Relaxed surfaces of Lu2CuAgPb2 (P3m1)

Miller indices refer to the conventional cell with roughly a = 4.6 Å, c = 7.3 Å. A slab's termination, or an adsorbate's site, needn't be the most stable one. Unless it was free, the lattice is the bulk crystal's, which may come from another functional.

A (01-12) slab (3 Ag, 3 Cu, 6 Lu and 6 Pb atoms), relaxed in RPBE with the first 10 atoms held:
18
Lattice="4.7464 0 0 0 11.0867 0 0 0 22.2894" pbc="T T F"
Pb 2.373 4.717 6.185
Lu 0 2.447 7.091
Lu 2.373 7.925 7.121
Pb 2.373 0.318 7.158
Cu 0 9.952 7.155
Ag 0 5.44 7.705
Pb 0 7.919 9.128
Lu 0 11.057 9.745
Cu 2.373 1.81 9.754
Lu 2.373 5.477 9.785
Pb 0 3.281 10.162
Ag 2.373 8.447 10.65
Cu 0 5.467 11.902
Pb 2.373 10.959 12.163
Lu 2.373 3.222 12.385
Lu 0 8.552 12.474
Ag 0 1.385 12.814
Pb 2.373 6.419 13.087

A (01-12) slab (3 Ag, 3 Cu, 6 Lu and 6 Pb atoms), relaxed in RPBE with the first 8 atoms held:
18
Lattice="4.7464 0 0 0 11.0867 0 0 0 22.2894" pbc="T T F"
Pb 2.373 6.404 6.679
Ag 0 1.373 6.99
Lu 0 8.536 7.311
Lu 2.373 3.209 7.409
Pb 2.373 10.932 7.639
Cu 0 5.464 7.874
Ag 2.373 8.38 9.128
Pb 0 3.298 9.638
Lu 0 0.005 9.947
Cu 2.373 1.76 10.093
Lu 2.373 5.452 10.112
Pb 0 7.903 10.644
Ag 0 5.45 12.147
Pb 2.373 0.305 12.637
Cu 0 9.967 12.572
Lu 0 2.437 12.679
Lu 2.373 7.946 12.663
Pb 2.373 4.715 13.654

A (01-12) slab with C added as an adsorbate (6 Ag, 1 C, 6 Cu, 12 Lu and 12 Pb atoms), relaxed in RPBE with the first 20 atoms held:
37
Lattice="9.4929 0 0 0 11.0867 0 0 0 22.2894" pbc="T T F"
Pb 2.373 4.717 6.185
Pb 7.12 4.717 6.185
Lu 0 2.447 7.091
Lu 4.746 2.447 7.091
Lu 2.373 7.925 7.121
Lu 7.12 7.925 7.121
Pb 2.373 0.318 7.158
Pb 7.12 0.318 7.158
Cu 0 9.952 7.155
Cu 4.746 9.952 7.155
Ag 0 5.44 7.705
Ag 4.746 5.44 7.705
Pb 0 7.919 9.128
Pb 4.746 7.919 9.128
Lu 0 11.057 9.745
Lu 4.746 11.057 9.745
Cu 2.373 1.81 9.754
Cu 7.12 1.81 9.754
Lu 2.373 5.477 9.785
Lu 7.12 5.477 9.785
Pb 0 3.297 10.129
Pb 4.746 3.243 10.23
Ag 2.371 8.417 10.631
Ag 7.122 8.417 10.631
Cu 4.746 5.456 11.891
Pb 2.436 10.905 12.128
Pb 7.057 10.905 12.128
Lu 2.241 3.184 12.485
Lu 7.252 3.184 12.485
Cu 0 5.232 12.538
Lu 0 8.515 12.479
Lu 4.746 8.528 12.488
C 0 3.221 12.68
Ag 4.746 1.346 12.836
Ag 0 0.983 12.885
Pb 2.415 6.462 13.062
Pb 7.078 6.462 13.062
